Relaxed structures: Hf5RhSb2

Films of Hf5RhSb2 were cut with (100) or (101) faces. Each has the bulk's composition, and bare surfaces. Indices refer to the conventional cell of the ordered crystal (I4/mcm). The in-plane lattice was held at the bulk's, and all atoms relaxed.

The (100) surface of Hf5RhSb2 (I4/mcm), 10.9 Å film, relaxed in r2SCAN:
32
Lattice="5.562 0 0 0 10.935 0 0 0 22.996" pbc="T T F"
Hf 0 4.725 6.786
Hf 2.781 6.21 6.786
Sb 0 1.872 6.885
Sb 2.781 9.063 6.885
Hf 2.781 3.156 7.837
Hf 0 7.779 7.837
Hf 1.391 0 8.679
Hf 4.172 0 8.679
Rh 1.391 5.468 8.872
Rh 4.172 5.468 8.872
Hf 0 3.17 9.631
Hf 2.781 7.765 9.631
Sb 2.781 1.802 10.476
Sb 0 9.133 10.476
Hf 2.781 4.658 11.168
Hf 0 6.277 11.168
Hf 0 0.81 11.828
Hf 2.781 10.125 11.828
Sb 0 3.666 12.52
Sb 2.781 7.269 12.52
Hf 2.781 2.297 13.365
Hf 0 8.638 13.365
Rh 1.391 0 14.124
Rh 4.172 0 14.124
Hf 1.391 5.468 14.316
Hf 4.172 5.468 14.316
Hf 0 2.311 15.159
Hf 2.781 8.624 15.159
Sb 2.781 3.596 16.111
Sb 0 7.339 16.111
Hf 2.781 0.742 16.21
Hf 0 10.193 16.21

The (100) surface of Hf5RhSb2 (I4/mcm), 10.9 Å film, relaxed in PBEsol:
32
Lattice="5.4735 0 0 0 10.8831 0 0 0 22.996" pbc="T T F"
Hf 0 4.72 6.811
Hf 2.737 6.163 6.811
Sb 0 1.879 6.89
Sb 2.737 9.004 6.89
Hf 2.737 3.138 7.856
Hf 0 7.745 7.856
Hf 1.368 0 8.652
Hf 4.105 0 8.652
Rh 1.368 5.442 8.936
Rh 4.105 5.442 8.936
Hf 0 3.153 9.632
Hf 2.737 7.73 9.632
Sb 2.737 1.774 10.475
Sb 0 9.109 10.475
Hf 2.737 4.607 11.175
Hf 0 6.276 11.175
Hf 0 0.834 11.821
Hf 2.737 10.049 11.821
Sb 0 3.668 12.52
Sb 2.737 7.215 12.52
Hf 2.737 2.288 13.364
Hf 0 8.595 13.364
Rh 1.368 0 14.06
Rh 4.105 0 14.06
Hf 1.368 5.442 14.344
Hf 4.105 5.442 14.344
Hf 0 2.304 15.14
Hf 2.737 8.58 15.14
Sb 2.737 3.563 16.105
Sb 0 7.32 16.105
Hf 2.737 0.722 16.185
Hf 0 10.162 16.185
